Relaxed structures from a DFT study of gaseous Me2NNH2; name: 1,1-dimethylhydrazine

They can include metastable forms and fragments. An ion may have rearranged or come apart. Learned potentials proposed many of the starting structures.

The cation of the molecule with SMILES CN(C)N (2 C, 8 H and 2 N atoms, charge +1, doublet), relaxed in ωB97X-D3(BJ):
12
pbc="F F F"
C 1.214 -0.622 -0.233
N -0.107 -0.009 -0.167
C -0.346 1.159 0.673
N -1.147 -0.744 -0.512
H 1.394 -1.206 0.675
H 1.954 0.171 -0.314
H 1.274 -1.268 -1.11
H 0.483 1.851 0.537
H -1.277 1.64 0.374
H -0.403 0.851 1.722
H -0.983 -1.524 -1.134
H -2.056 -0.3 -0.511

The neutral form of the molecule with SMILES C[N]N (1 C, 5 H and 2 N atoms, doublet), relaxed in ωB97X-D3(BJ):
8
pbc="F F F"
C 0.974 0.126 0.079
N -0.232 -0.172 0.814
N -1.255 -0.355 -0.039
H 1.282 -0.73 -0.539
H 1.773 0.35 0.785
H 0.844 0.993 -0.59
H -2.155 -0.353 0.416
H -1.232 0.139 -0.927

The cation of the molecule with SMILES C[N]N (1 C, 5 H and 2 N atoms, charge +1, singlet), relaxed in ωB97X-D3(BJ):
8
pbc="F F F"
C 0.995 0.086 -0.007
N -0.203 -0.483 0.549
N -1.271 -0.149 0.054
H 1.621 -0.763 -0.303
H 1.513 0.569 0.83
H 0.819 0.777 -0.836
H -2.128 -0.55 0.444
H -1.347 0.513 -0.731

The anion of the molecule with SMILES C[N]N (1 C, 5 H and 2 N atoms, charge -1, singlet), relaxed in ωB97X-D3(BJ):
8
pbc="F F F"
C -0.81 -0.326 -0.083
N 0.15 0.152 -1.01
N 1.306 0.562 -0.271
H -1.719 -0.654 -0.611
H -0.463 -1.204 0.544
H -1.138 0.434 0.69
H 1.029 1.265 0.437
H 1.644 -0.229 0.305

The neutral form of the molecule with SMILES CN(C)[NH] (2 C, 7 H and 2 N atoms, doublet), relaxed in ωB97X-D3(BJ):
11
pbc="F F F"
C 1.211 0.041 0.043
N -0.165 -0.033 -0.412
C -1.139 -0.471 0.568
N -0.631 0.849 -1.3
H 1.869 0.169 -0.819
H 1.362 0.881 0.735
H 1.482 -0.886 0.552
H -2.101 -0.57 0.069
H -1.236 0.254 1.387
H -0.838 -1.436 0.982
H 0.185 1.202 -1.804

The cation of the molecule with SMILES CN(C)[NH] (2 C, 7 H and 2 N atoms, charge +1, singlet), relaxed in ωB97X-D3(BJ):
11
pbc="F F F"
C 1.062 0.637 0.044
N -0.253 0.071 -0.318
C -0.815 -0.945 0.595
N -0.9 0.38 -1.306
H 1.36 1.369 -0.705
H 0.967 1.1 1.027
H 1.777 -0.185 0.095
H -1.775 -1.261 0.197
H -0.917 -0.486 1.579
H -0.107 -1.773 0.647
H -0.4 1.094 -1.856

The anion of the molecule with SMILES CN(C)[NH] (2 C, 7 H and 2 N atoms, charge -1, singlet), relaxed in ωB97X-D3(BJ):
11
pbc="F F F"
C 1.235 -0.033 0.129
N -0.062 -0.103 -0.518
C -1.06 -0.443 0.476
N -0.382 1.189 -1.093
H 1.996 0.184 -0.623
H 1.268 0.783 0.881
H 1.481 -0.984 0.629
H -2.032 -0.539 -0.013
H -1.153 0.352 1.245
H -0.813 -1.393 0.979
H -0.478 0.986 -2.091

The neutral form of the molecule with SMILES [CH2]N(C)N (2 C, 7 H and 2 N atoms, doublet), relaxed in ωB97X-D3(BJ):
11
pbc="F F F"
C 0.982 -0.839 0.456
N 0.084 -0.079 -0.263
C -1.314 -0.126 0.118
N 0.492 1.217 -0.651
H 2.027 -0.734 0.191
H 0.623 -1.788 0.833
H -1.504 0.432 1.045
H -1.606 -1.167 0.269
H -1.914 0.305 -0.683
H 1.13 1.127 -1.434
H 0.999 1.653 0.118

The cation of the molecule with SMILES [CH2]N(C)N (2 C, 7 H and 2 N atoms, charge +1, singlet), relaxed in ωB97X-D3(BJ):
11
pbc="F F F"
C 1.296 -0.573 0.046
N 0.185 0.041 -0.071
C -1.108 -0.56 0.31
N 0.063 1.266 -0.674
H 1.297 -1.579 0.441
H 2.216 -0.09 -0.263
H -1.568 0.073 1.069
H -0.931 -1.556 0.707
H -1.732 -0.601 -0.583
H 0.945 1.758 -0.744
H -0.664 1.821 -0.238

The anion of the molecule with SMILES [CH2]N(C)N (2 C, 7 H and 2 N atoms, charge -1, singlet), relaxed in ωB97X-D3(BJ):
11
pbc="F F F"
C 0.765 -1.206 0.441
N -0.373 -1.678 0.138
C -1.339 -0.681 -0.335
N 0.931 1.92 0.007
H 1.518 -1.92 0.799
H 1.025 -0.128 0.359
H -0.92 0.336 -0.357
H -2.22 -0.713 0.317
H -1.676 -0.972 -1.336
H 0.899 2.639 0.737
H 1.39 2.404 -0.771
